Relaxed structures from a DFT study of interstitial H in amorphous Ga-Zn oxide (Ga:Zn = 5:1)

They can include metastable forms and reference structures, such as a clean host or a free molecule. Learned potentials proposed many of the starting structures, and made any amorphous part.

A periodic cell (Ga60HO102Zn12, charge +1), relaxed in HSE06:
175
Lattice="12.7802 0 0 0 12.7802 0 0 0 12.7802" pbc="T T T"
O 9.877 12.571 0.068
Ga 9.275 10.756 0.199
O 3.013 11.614 0.172
O 0.72 2.386 0.28
O 3.232 1.559 0.375
O 10.972 4.491 0.527
Zn 8.261 7.34 0.501
Ga 5.191 8.828 0.456
O 5.915 0.006 0.635
Ga 11.809 2.844 0.816
O 6.909 4.258 0.751
O 2.841 4.7 0.795
O 4.379 7.127 0.909
O 9.387 9.05 0.938
Ga 4.156 0.143 0.998
O 0.596 9.755 0.988
Ga 5.758 5.724 1.126
O 8.426 1.641 1.198
Zn 2.243 2.991 1.431
O 1.916 7.219 1.526
Ga 1.832 10.959 1.562
O 11.925 7.241 1.676
O 8.3 11.662 1.778
O 11.219 1.427 1.862
Ga 9.672 0.32 2.016
Ga 7.521 3.074 1.952
O 1.252 12.659 2.004
O 7.091 6.723 2.091
Ga 10.335 8.103 2.129
Ga 0.604 8.304 2.143
O 5.405 9.588 2.115
Ga 6.855 0.175 2.216
Ga 3.137 5.902 2.162
Ga 11.331 5.47 2.304
O 9.65 6.387 2.361
O 12.226 3.848 2.526
O 10.975 11.7 2.503
Ga 12.351 0.154 2.615
O 6.263 1.923 2.733
O 4.824 5.271 2.665
O 3.952 12.396 2.712
O 2.526 10.15 3.083
O 8.484 4.031 3.168
Zn 6.208 8.113 3.227
Ga 4.331 10.645 3.179
O 2.259 2.392 3.255
Zn 7.901 10.615 3.395
Ga 8.18 5.863 3.479
Zn 2.427 0.502 3.637
O 8.946 0.87 3.72
O 6.482 11.921 3.714
O 2.369 5.495 3.781
O 10.657 8.885 3.769
O 0.564 8.443 3.971
O 7.829 8.854 3.976
Ga 12.326 2.875 4.078
Ga 10.968 10.721 4.066
O 12.529 1.062 4.209
O 11.648 5.979 4.29
Ga 5.576 2.203 4.431
O 4.833 7.428 4.416
Zn 8.978 2.725 4.5
Ga 4.973 5.467 4.55
Ga 2.582 3.448 4.714
O 4.481 3.632 4.701
O 12.555 11.255 4.7
Ga 11.87 7.731 4.812
O 6.788 5.41 4.87
Zn 1.374 10.093 4.89
O 9.379 10.991 4.917
O 4.785 10.353 4.966
O 4.652 0.767 5.104
O 10.771 3.24 5.112
O 0.748 3.841 5.146
O 8.928 6.686 5.13
Ga 2.288 6.651 5.154
Ga 8.849 12.747 5.309
O 7.159 2.282 5.422
Ga 9 8.575 5.381
O 1.951 12.489 5.408
Ga 5.651 12.008 5.468
Ga 4.431 8.684 5.689
Ga 0.089 0.031 5.823
Ga 12.402 5.137 5.775
O 2.604 8.369 5.826
O 3.612 5.646 6.078
O 0.67 6.699 6.11
O 10.787 8.303 6.241
O 2.739 2.366 6.312
Ga 7.896 5.778 6.329
O 7.342 12.177 6.298
Ga 3.26 0.533 6.48
O 9.883 0.877 6.499
O 12.67 1.736 6.771
Ga 11.029 2.627 6.835
O 8.074 9.234 6.919
O 0.686 9.775 6.966
Ga 7.025 2.967 7.074
O 4.593 12.13 7.144
O 8.4 4.236 7.181
Ga 1.303 8.125 7.337
O 11.708 4.496 7.356
O 5.029 8.478 7.375
O 11.908 12.095 7.353
O 5.544 3.975 7.629
Ga 3.755 4.582 7.562
Ga 7.907 10.988 7.56
Ga 1.382 2.28 7.691
O 7.123 6.67 7.764
O 2.187 0.59 8.1
Ga 11.018 8.052 8.059
Ga 10.429 0.191 8.193
O 2.168 3.961 8.229
Ga 6.8 8.534 8.171
Ga 12.501 10.638 8.266
O 10.344 2.236 8.52
O 12.729 7.465 8.538
O 7.52 2.151 8.614
Ga 6.169 5.39 8.746
O 6.503 10.508 8.676
O 9.192 11.608 8.698
O 10.206 6.605 8.82
O 2.417 7.881 8.849
Ga 5.034 11.629 8.83
O 4.388 5.835 8.895
Ga 4.224 7.681 8.874
O 11.007 9.659 8.896
Ga 11.567 5.351 8.998
Zn 8.86 3.608 9.124
O 0.353 2.583 9.488
Ga 1.988 12.29 9.566
O 8.316 8.714 9.736
O 3.47 11.05 9.727
O 5.757 8.144 9.786
O 0.689 11.009 9.79
O 11.229 0.354 9.921
Ga 6.667 1.481 10.037
Ga 1.448 3.954 9.956
O 7.411 5.017 10.005
Ga 9.575 10.252 10.037
O 5.445 0.127 10.074
Ga 11.414 2.278 10.077
O 0.348 5.429 10.07
Zn 8.685 6.771 10.056
Ga 1.164 7.118 10.053
O 10.609 4.214 10.17
O 2.358 0.693 10.892
O 2.914 3.625 10.922
Ga 6.864 9.228 10.941
O 5.683 2.697 11.001
O 7.933 0.691 11.098
Zn 3.88 1.923 11.208
O 2.589 6.501 11.27
O 0.546 8.271 11.428
O 8.188 10.602 11.453
O 10.802 10.595 11.494
Ga 3.778 10.72 11.496
O 8.539 3.363 11.627
Ga 6.726 4.104 11.629
Ga 11.278 12.527 11.639
Zn 0.048 10.257 11.67
O 5.578 10.455 11.725
Zn 6.726 12.081 11.751
O 10.912 2.006 11.903
Ga 9.864 4.678 11.883
Ga 3.547 5 11.89
O 9.141 6.343 11.878
O 5.326 5.337 12.027
H 12.709 7.8 12.002
Ga 9.032 1.612 12.204
O 3.516 9.112 12.317
O 0.17 12.241 12.306
Ga 1.473 0.777 12.524
O 6.731 8.204 12.474
Ga 2.702 7.579 12.721

A periodic cell (Ga60HO102Zn12, charge -1), relaxed in r2SCAN:
175
Lattice="12.7802 0 0 0 12.7802 0 0 0 12.7802" pbc="T T T"
O 9.884 12.552 0.036
O 2.859 11.734 0.073
Ga 9.261 10.73 0.18
O 0.767 2.32 0.318
O 3.804 9.376 0.258
O 3.313 1.586 0.354
O 10.981 4.462 0.527
Zn 8.255 7.296 0.534
O 5.928 12.647 0.596
Ga 11.839 2.801 0.786
O 6.982 4.209 0.77
O 2.832 4.707 0.787
Ga 5.335 8.64 0.845
Ga 4.161 0.089 0.902
O 9.38 9.023 0.945
O 0.593 9.75 1.08
O 8.452 1.607 1.177
Ga 5.796 5.594 1.241
O 4.537 7.018 1.151
Zn 2.302 2.99 1.426
O 1.978 7.309 1.368
Ga 1.93 10.899 1.587
O 11.958 7.163 1.674
O 8.304 11.628 1.781
O 11.236 1.394 1.854
Ga 9.684 0.29 2
Ga 7.565 3.013 1.976
Ga 3.179 5.981 2.076
Ga 10.378 8.061 2.086
Ga 0.625 8.228 2.126
O 1.3 12.591 2.065
Ga 6.831 0.103 2.194
O 7.125 6.664 2.164
Ga 11.355 5.419 2.286
O 9.669 6.345 2.347
O 5.705 9.565 2.387
O 12.255 3.798 2.51
O 10.98 11.67 2.49
Ga 12.379 0.106 2.573
O 3.996 12.337 2.634
O 6.269 1.864 2.713
O 4.803 5.068 2.72
O 2.641 10.111 3.129
O 2.303 2.342 3.247
O 8.514 3.972 3.209
Ga 4.45 10.634 3.234
Zn 7.831 10.523 3.332
Ga 8.239 5.809 3.51
Zn 6.303 7.969 3.454
Zn 2.494 0.443 3.631
O 2.312 5.607 3.646
O 8.964 0.836 3.714
O 10.783 8.85 3.698
O 6.476 11.887 3.736
O 0.679 8.305 3.97
O 7.947 8.79 3.98
Ga 10.992 10.677 4.046
Ga 12.338 2.815 4.057
O 12.512 0.998 4.198
O 11.631 5.934 4.268
Ga 5.566 2.138 4.414
O 4.816 7.386 4.489
Zn 8.988 2.662 4.553
Ga 4.934 5.399 4.563
Ga 2.59 3.375 4.734
O 12.596 11.165 4.694
O 4.487 3.553 4.796
Ga 11.905 7.689 4.791
O 6.77 5.395 4.879
Zn 1.438 10.039 4.873
O 9.408 10.928 4.923
Ga 2.213 6.734 5.025
O 4.616 0.697 5.058
O 10.792 3.226 5.097
O 0.767 3.813 5.104
O 4.809 10.329 5.056
O 8.952 6.635 5.16
Ga 8.87 12.681 5.29
O 7.143 2.235 5.417
Ga 9.026 8.546 5.429
O 1.959 12.412 5.396
Ga 5.654 11.986 5.539
Ga 12.389 5.086 5.747
O 2.557 8.391 5.846
Ga 4.385 8.663 5.751
Ga 0.086 12.757 5.803
O 3.491 5.583 5.995
O 0.631 6.669 6.063
O 10.781 8.31 6.195
O 2.702 2.288 6.292
Ga 7.872 5.761 6.345
O 7.364 12.144 6.295
Ga 3.247 0.474 6.495
O 9.817 0.9 6.494
O 12.644 1.702 6.747
Ga 11.028 2.639 6.839
O 8.057 9.172 6.946
O 0.586 9.672 7.01
Ga 7.014 2.961 7.061
O 8.416 4.208 7.147
O 4.62 12.157 7.195
O 11.718 4.477 7.348
O 11.805 12.057 7.279
Ga 1.184 8.008 7.367
O 4.934 8.43 7.448
Ga 3.721 4.575 7.514
O 5.53 3.979 7.6
Ga 7.886 10.941 7.563
Ga 1.35 2.246 7.683
O 7.054 6.654 7.749
Ga 10.899 8.017 8.027
O 2.122 0.555 8.055
Ga 10.374 0.199 8.184
O 2.167 3.903 8.2
Ga 6.723 8.504 8.211
Ga 12.415 10.626 8.243
O 10.334 2.253 8.514
O 12.544 7.261 8.456
O 7.546 2.176 8.605
O 6.445 10.463 8.61
O 9.148 11.595 8.712
Ga 6.11 5.388 8.761
O 10.066 6.555 8.755
O 2.281 7.739 8.844
O 4.319 5.788 8.886
O 10.925 9.618 8.877
Ga 4.986 11.591 8.93
Ga 11.634 5.46 8.961
Ga 4.102 7.634 8.952
Zn 8.884 3.656 9.106
O 0.355 2.564 9.474
Ga 1.945 12.325 9.565
O 3.361 11.091 9.679
O 0.509 11.191 9.741
O 5.686 8.025 9.833
O 8.217 8.69 9.766
O 11.141 0.38 9.921
Ga 1.481 3.932 9.945
O 5.396 0.229 10.014
Ga 6.667 1.521 10.019
O 7.388 5.028 9.991
Ga 11.411 2.307 10.076
O 10.643 4.266 10.139
O 0.415 5.4 10.076
Zn 8.638 6.756 10.07
Ga 9.517 10.214 10.054
Ga 1.088 7.168 10.245
O 2.304 0.822 10.827
O 2.966 3.747 10.924
O 5.692 2.735 10.995
Ga 6.732 9.217 10.969
O 7.905 0.677 11.082
H 0.021 7.871 11.147
Zn 3.872 1.999 11.191
O 2.706 6.737 11.334
O 5.427 10.531 11.251
O 1.96 9.379 11.375
Ga 3.54 10.49 11.486
O 10.795 10.536 11.479
O 8.133 10.593 11.466
O 8.551 3.351 11.577
Ga 6.739 4.123 11.636
Zn 0.269 10.309 11.647
Zn 6.635 12.052 11.629
Ga 11.281 12.425 11.584
O 10.916 2.051 11.902
Ga 9.893 4.661 11.862
Ga 3.535 5.164 11.922
O 9.088 6.301 11.894
O 5.356 5.344 12.092
Ga 9.045 1.584 12.167
O 0.145 12.242 12.332
Ga 1.535 0.71 12.515
Ga 2.543 8.091 12.603
O 6.762 8.295 12.569

A periodic cell (Ga60HO102Zn12, charge -1), relaxed in HSE06:
175
Lattice="12.7802 0 0 0 12.7802 0 0 0 12.7802" pbc="T T T"
O 9.885 12.544 0.041
O 2.868 11.707 0.084
O 3.811 9.325 0.185
Ga 9.258 10.732 0.181
O 0.759 2.325 0.323
O 3.297 1.568 0.359
O 10.994 4.466 0.521
Zn 8.254 7.31 0.524
O 5.913 12.648 0.601
Ga 11.834 2.804 0.79
O 6.953 4.183 0.776
O 2.828 4.717 0.799
Ga 5.324 8.623 0.827
Ga 4.146 0.074 0.908
O 9.396 9.025 0.943
O 0.581 9.741 1.075
O 8.464 1.613 1.175
O 4.553 7.009 1.184
Ga 5.79 5.577 1.258
Zn 2.302 2.992 1.428
O 1.977 7.328 1.352
Ga 1.895 10.903 1.573
O 11.961 7.167 1.697
O 11.231 1.395 1.847
O 8.3 11.634 1.785
Ga 9.676 0.294 2.001
Ga 7.559 2.998 1.977
Ga 3.177 6.001 2.076
Ga 10.38 8.059 2.09
Ga 0.632 8.232 2.136
O 1.279 12.588 2.062
Ga 6.811 0.079 2.199
O 7.132 6.649 2.161
Ga 11.361 5.424 2.287
O 9.68 6.344 2.359
O 5.662 9.551 2.369
O 12.236 3.799 2.518
O 10.977 11.682 2.498
Ga 12.367 0.12 2.582
O 4.001 12.334 2.642
O 6.283 1.843 2.728
O 4.792 5.057 2.726
O 2.618 10.123 3.109
O 2.309 2.33 3.249
O 8.502 3.966 3.204
Ga 4.425 10.62 3.224
Zn 6.293 7.972 3.432
Zn 7.862 10.543 3.37
Ga 8.239 5.799 3.503
Zn 2.483 0.427 3.621
O 2.305 5.673 3.636
O 8.973 0.839 3.721
O 10.751 8.855 3.705
O 6.478 11.878 3.742
O 0.636 8.356 3.972
O 7.923 8.798 4
Ga 10.984 10.681 4.043
Ga 12.339 2.829 4.066
O 12.519 1.015 4.197
O 11.643 5.936 4.284
Ga 5.577 2.123 4.425
Zn 8.995 2.664 4.546
O 4.83 7.374 4.506
Ga 4.936 5.383 4.558
O 12.574 11.185 4.702
Ga 2.602 3.319 4.752
O 4.487 3.534 4.79
Ga 11.892 7.694 4.782
O 6.767 5.381 4.875
Zn 1.414 10.049 4.869
O 9.402 10.948 4.911
O 4.795 10.325 5.042
O 4.627 0.688 5.074
O 10.797 3.219 5.107
O 0.787 3.82 5.094
Ga 2.254 6.716 5.061
O 8.934 6.627 5.153
Ga 8.866 12.694 5.297
O 7.146 2.236 5.431
Ga 9.016 8.525 5.429
O 1.951 12.412 5.397
Ga 5.652 11.971 5.536
Ga 4.393 8.663 5.745
Ga 12.425 5.099 5.751
O 2.568 8.385 5.848
Ga 0.083 12.768 5.801
O 3.506 5.555 5.997
O 0.659 6.671 6.067
O 10.773 8.291 6.194
O 2.71 2.262 6.304
Ga 7.857 5.757 6.338
O 7.362 12.131 6.291
Ga 3.248 0.449 6.498
O 9.815 0.897 6.504
O 12.66 1.71 6.746
Ga 11.05 2.649 6.844
O 8.066 9.169 6.948
O 0.589 9.677 7.006
Ga 7.021 2.962 7.07
O 8.406 4.22 7.156
O 4.614 12.131 7.192
O 11.736 4.487 7.342
O 11.813 12.073 7.284
Ga 1.197 8.02 7.36
O 4.946 8.431 7.437
Ga 3.737 4.569 7.526
O 5.539 3.977 7.611
Ga 7.891 10.936 7.559
Ga 1.364 2.228 7.696
O 7.057 6.655 7.745
Ga 10.918 8.02 8.026
O 2.131 0.545 8.06
Ga 10.376 0.2 8.184
O 2.196 3.874 8.211
Ga 6.729 8.506 8.207
Ga 12.416 10.635 8.232
O 10.347 2.261 8.508
O 12.563 7.272 8.453
O 7.548 2.188 8.617
O 6.451 10.458 8.6
O 9.154 11.589 8.704
Ga 6.122 5.391 8.76
O 10.091 6.566 8.768
O 2.296 7.743 8.835
O 4.333 5.795 8.874
Ga 4.115 7.636 8.932
O 10.932 9.623 8.866
Ga 4.995 11.585 8.929
Ga 11.634 5.455 8.957
Zn 8.885 3.661 9.108
O 0.358 2.563 9.479
Ga 1.954 12.321 9.569
O 3.37 11.095 9.682
O 0.51 11.205 9.721
O 5.69 8.034 9.82
O 8.223 8.698 9.77
O 11.125 0.389 9.925
Ga 1.484 3.928 9.941
O 5.421 0.223 9.995
Ga 6.671 1.524 10.025
O 7.382 5.037 10.003
O 0.418 5.393 10.049
Ga 9.52 10.218 10.049
Ga 11.411 2.307 10.074
O 10.645 4.265 10.141
Zn 8.655 6.766 10.078
Ga 1.089 7.157 10.216
O 2.312 0.815 10.832
O 2.952 3.761 10.941
O 5.691 2.735 10.994
Ga 6.732 9.225 10.963
O 7.903 0.692 11.096
H 0.035 7.85 11.145
Zn 3.864 2.02 11.209
O 5.431 10.537 11.234
O 2.687 6.732 11.331
O 1.935 9.401 11.363
Ga 3.54 10.484 11.478
O 10.796 10.546 11.465
O 8.139 10.595 11.468
O 8.549 3.366 11.592
Ga 6.729 4.124 11.642
Zn 0.245 10.32 11.618
Zn 6.634 12.056 11.63
Ga 11.272 12.435 11.585
O 10.909 2.055 11.899
Ga 9.898 4.664 11.865
Ga 3.525 5.176 11.938
O 9.101 6.304 11.898
O 5.345 5.338 12.108
Ga 9.043 1.599 12.172
O 0.144 12.256 12.312
Ga 1.523 0.726 12.506
Ga 2.49 8.102 12.573
O 6.76 8.302 12.56

A periodic cell (Ga60HO102Zn12, charge -1), relaxed in r2SCAN:
175
Lattice="12.7802 0 0 0 12.7802 0 0 0 12.7802" pbc="T T T"
O 9.862 12.558 0.043
O 2.994 11.572 0.139
Ga 9.284 10.726 0.184
O 0.705 2.408 0.285
O 3.204 1.579 0.382
Zn 8.209 7.32 0.527
Ga 5.011 8.564 0.534
O 5.899 0 0.592
O 10.903 4.423 0.555
O 7.016 4.242 0.739
Ga 11.78 2.791 0.824
Ga 4.124 0.123 0.933
O 2.669 4.808 0.915
O 9.384 9.007 0.917
O 0.471 9.851 0.998
O 8.432 1.617 1.179
Ga 5.803 5.623 1.223
O 4.416 6.956 1.186
Zn 2.198 3.023 1.474
Ga 1.818 10.926 1.555
O 11.976 7.123 1.702
O 8.278 11.633 1.764
O 11.223 1.367 1.879
Ga 0.763 8.153 1.931
Ga 9.665 0.283 2
Ga 7.551 3.041 1.969
O 1.252 12.626 2.04
O 7.122 6.676 2.15
Ga 10.402 8.045 2.055
O 5.399 9.527 2.077
Ga 6.819 0.138 2.188
Ga 11.314 5.407 2.308
Ga 3.284 5.841 2.307
O 9.653 6.347 2.338
O 12.225 3.795 2.53
O 10.942 11.638 2.465
Ga 12.345 0.068 2.663
O 6.279 1.892 2.749
O 3.959 12.416 2.667
O 4.936 5.009 2.76
O 2.637 10.115 3.034
O 2.465 7.411 3.115
H 2.85 8.316 3.059
O 8.532 3.986 3.179
Zn 6.199 8.081 3.209
Ga 4.462 10.698 3.151
O 2.3 2.317 3.253
Zn 7.901 10.58 3.363
Ga 8.22 5.823 3.511
Zn 2.435 0.447 3.638
O 6.386 11.826 3.645
O 8.916 0.814 3.708
O 10.49 8.816 3.741
O 0.327 8.694 3.752
O 2.462 5.125 3.874
Ga 10.995 10.614 4.007
Ga 12.27 2.844 4.098
O 7.716 8.882 4.062
O 12.488 1.04 4.233
O 11.637 5.948 4.266
Ga 5.583 2.15 4.458
Zn 8.94 2.664 4.535
O 4.936 7.341 4.462
Ga 5.043 5.366 4.642
O 12.546 11.282 4.628
Ga 2.576 3.397 4.707
Ga 11.884 7.732 4.709
Zn 1.366 10.08 4.818
O 4.525 3.55 4.902
O 6.865 5.297 4.931
Ga 2.371 6.652 4.948
O 9.408 10.939 4.896
O 4.793 10.309 4.966
O 4.65 0.7 5.106
O 10.71 3.205 5.119
O 8.949 6.685 5.132
O 0.683 3.75 5.199
Ga 9.023 8.591 5.338
Ga 8.89 12.689 5.303
O 1.935 12.428 5.403
O 7.176 2.224 5.451
Ga 5.636 11.94 5.498
O 2.61 8.408 5.737
Ga 4.454 8.633 5.685
Ga 0.065 0.01 5.827
Ga 12.449 5.156 5.752
O 0.721 6.73 5.92
O 3.673 5.742 6.103
O 10.821 8.314 6.178
O 2.675 2.294 6.29
O 7.348 12.12 6.254
Ga 7.959 5.772 6.367
Ga 3.239 0.482 6.485
O 9.841 0.869 6.516
O 12.626 1.695 6.837
Ga 11.026 2.672 6.855
O 0.672 9.769 6.921
O 8.136 9.202 6.95
Ga 7.042 2.984 7.078
O 8.45 4.221 7.222
Ga 1.322 8.103 7.213
O 4.568 12.068 7.156
O 11.713 4.527 7.334
O 11.849 12.038 7.303
O 5.042 8.463 7.38
Ga 3.768 4.619 7.544
O 5.565 3.994 7.638
Ga 7.916 10.964 7.553
Ga 1.371 2.266 7.706
O 7.148 6.663 7.782
Ga 11.007 8.051 7.993
O 2.175 0.568 8.101
Ga 10.425 0.184 8.187
O 2.216 3.933 8.239
Ga 6.811 8.526 8.187
Ga 12.502 10.616 8.247
O 12.714 7.414 8.401
O 10.335 2.26 8.53
O 7.521 2.149 8.619
O 6.496 10.486 8.645
O 2.412 7.841 8.725
O 9.177 11.604 8.714
Ga 6.159 5.409 8.768
O 10.175 6.617 8.79
O 4.376 5.823 8.926
Ga 4.206 7.671 8.875
O 10.995 9.636 8.884
Ga 5.004 11.574 8.862
Ga 11.573 5.391 8.982
Zn 8.852 3.588 9.187
O 0.368 2.632 9.498
Ga 1.981 12.295 9.591
O 3.418 11.011 9.739
O 5.751 8.095 9.792
O 8.287 8.692 9.765
O 0.623 11.088 9.768
O 11.227 0.37 9.901
O 5.4 0.144 10.02
Ga 6.631 1.475 10.019
Ga 1.474 4.024 9.967
O 7.382 5.042 10.045
O 0.349 5.481 10.032
Ga 1.132 7.213 9.997
Ga 9.555 10.219 10.035
Ga 11.428 2.3 10.076
Zn 8.688 6.765 10.063
O 10.622 4.244 10.178
O 2.344 0.764 10.87
O 5.659 2.695 10.997
O 2.871 3.735 11.047
Ga 6.809 9.185 10.996
O 7.902 0.663 11.074
Zn 3.831 2.027 11.231
O 2.526 6.589 11.28
O 0.726 8.457 11.278
O 8.528 3.327 11.545
O 5.551 10.487 11.541
Ga 3.732 10.565 11.505
O 8.165 10.563 11.472
O 10.785 10.589 11.481
Ga 6.686 4.107 11.634
Ga 11.281 12.51 11.614
Zn 0.032 10.204 11.686
Zn 6.693 12.052 11.704
O 10.906 1.991 11.898
Ga 9.837 4.665 11.888
O 9.1 6.329 11.898
Ga 3.437 5.184 12.026
O 5.268 5.277 12.142
Ga 9.018 1.582 12.172
O 3.475 8.961 12.338
O 0.167 12.268 12.291
Ga 1.453 0.808 12.503
O 6.634 8.157 12.525
Ga 1.939 7.811 12.613

A periodic cell (Ga60HO102Zn12, charge -1), relaxed in HSE06:
175
Lattice="12.7802 0 0 0 12.7802 0 0 0 12.7802" pbc="T T T"
O 9.866 12.55 0.045
O 2.997 11.552 0.14
Ga 9.281 10.729 0.179
O 0.697 2.407 0.291
O 3.191 1.559 0.38
O 10.914 4.431 0.547
Zn 8.204 7.338 0.516
Ga 5.006 8.551 0.538
O 5.883 12.774 0.597
O 6.985 4.218 0.744
Ga 11.773 2.796 0.825
Ga 4.108 0.106 0.933
O 2.673 4.806 0.926
O 9.393 9.013 0.92
O 0.466 9.853 0.994
O 8.446 1.623 1.175
Ga 5.796 5.613 1.227
O 4.411 6.945 1.179
Zn 2.199 3.015 1.472
Ga 1.81 10.923 1.553
O 11.967 7.128 1.708
O 8.274 11.644 1.766
O 11.218 1.367 1.867
Ga 0.755 8.157 1.928
Ga 9.658 0.286 2.001
Ga 7.547 3.027 1.967
O 7.123 6.666 2.139
Ga 10.395 8.046 2.065
O 5.38 9.509 2.082
O 1.241 12.61 2.053
Ga 6.801 0.118 2.19
Ga 11.315 5.413 2.307
Ga 3.281 5.842 2.313
O 9.657 6.348 2.351
O 12.194 3.792 2.539
O 10.94 11.652 2.481
Ga 12.336 0.082 2.656
O 3.953 12.396 2.664
O 6.293 1.873 2.759
O 4.93 5.02 2.764
O 2.625 10.105 3.029
O 2.471 7.401 3.128
H 2.842 8.306 3.064
O 8.513 3.982 3.178
Zn 6.205 8.075 3.213
Ga 4.445 10.68 3.152
O 2.304 2.316 3.254
Zn 7.908 10.592 3.382
Ga 8.215 5.817 3.506
Zn 2.43 0.443 3.632
O 6.378 11.815 3.646
O 8.924 0.816 3.715
O 10.499 8.826 3.742
O 0.328 8.676 3.753
O 2.474 5.122 3.885
O 7.732 8.877 4.049
Ga 10.991 10.626 4.014
Ga 12.262 2.845 4.106
O 12.479 1.041 4.23
O 11.643 5.95 4.274
Ga 5.592 2.142 4.463
Zn 8.941 2.666 4.532
O 4.941 7.339 4.471
Ga 5.04 5.36 4.642
O 12.539 11.275 4.649
Ga 2.584 3.393 4.703
Ga 11.876 7.73 4.706
Zn 1.349 10.064 4.817
O 4.533 3.541 4.886
O 6.86 5.306 4.927
O 9.406 10.949 4.893
Ga 2.378 6.646 4.956
O 4.787 10.305 4.964
O 4.656 0.697 5.107
O 10.71 3.196 5.133
O 8.937 6.681 5.129
O 0.683 3.753 5.189
Ga 9.019 8.579 5.338
Ga 8.889 12.695 5.308
O 1.931 12.448 5.407
O 7.174 2.23 5.462
Ga 5.63 11.934 5.496
O 2.615 8.396 5.747
Ga 4.453 8.63 5.683
Ga 0.069 0.015 5.824
Ga 12.462 5.159 5.752
O 0.733 6.724 5.927
O 3.677 5.726 6.103
O 10.817 8.299 6.177
O 7.346 12.109 6.244
O 2.687 2.303 6.291
Ga 7.945 5.777 6.362
Ga 3.242 0.488 6.482
O 9.841 0.856 6.526
O 12.642 1.702 6.833
Ga 11.049 2.678 6.863
O 8.131 9.201 6.941
O 0.674 9.758 6.927
Ga 7.042 2.989 7.085
O 8.433 4.236 7.226
Ga 1.33 8.098 7.219
O 4.567 12.072 7.153
O 11.723 4.535 7.332
O 11.868 12.052 7.314
O 5.045 8.458 7.373
Ga 7.915 10.96 7.544
O 5.567 3.995 7.644
Ga 3.775 4.619 7.551
Ga 1.386 2.264 7.705
O 7.146 6.667 7.78
Ga 11.024 8.053 7.991
O 2.188 0.576 8.103
Ga 10.429 0.177 8.185
Ga 6.809 8.53 8.182
Ga 12.509 10.618 8.243
O 2.235 3.918 8.251
O 12.726 7.42 8.404
O 10.344 2.268 8.524
O 7.52 2.163 8.627
O 6.493 10.487 8.624
O 2.421 7.837 8.729
O 9.18 11.593 8.702
Ga 6.168 5.41 8.765
O 10.196 6.626 8.798
O 4.389 5.828 8.918
Ga 4.215 7.67 8.864
O 10.999 9.639 8.872
Ga 5.008 11.579 8.856
Ga 11.576 5.388 8.983
Zn 8.854 3.596 9.181
O 0.365 2.637 9.5
Ga 1.99 12.298 9.586
O 3.427 11.024 9.743
O 5.752 8.108 9.782
O 8.287 8.702 9.765
O 0.631 11.096 9.756
O 11.206 0.378 9.905
O 5.422 0.146 10.002
Ga 6.636 1.481 10.023
Ga 1.474 4.022 9.965
O 7.377 5.046 10.05
O 0.356 5.481 10.017
Ga 1.138 7.213 9.998
Ga 9.555 10.219 10.026
Ga 11.425 2.3 10.073
Zn 8.703 6.776 10.066
O 10.621 4.248 10.177
O 2.345 0.766 10.864
O 5.66 2.696 10.996
Ga 6.806 9.194 10.99
O 7.901 0.679 11.086
O 2.859 3.743 11.059
Zn 3.826 2.043 11.238
O 2.514 6.581 11.293
O 0.733 8.456 11.274
O 5.554 10.498 11.518
Ga 3.741 10.56 11.502
O 8.168 10.564 11.472
O 10.781 10.591 11.469
O 8.528 3.342 11.559
Ga 6.681 4.107 11.635
Ga 11.275 12.507 11.611
Zn 0.022 10.197 11.685
Zn 6.693 12.061 11.704
O 10.899 1.999 11.892
Ga 9.841 4.67 11.887
O 9.104 6.331 11.899
Ga 3.432 5.187 12.039
O 5.262 5.272 12.148
Ga 9.021 1.595 12.174
O 3.488 8.955 12.325
O 0.164 12.282 12.28
Ga 1.442 0.822 12.48
O 6.627 8.172 12.519
Ga 1.943 7.818 12.61
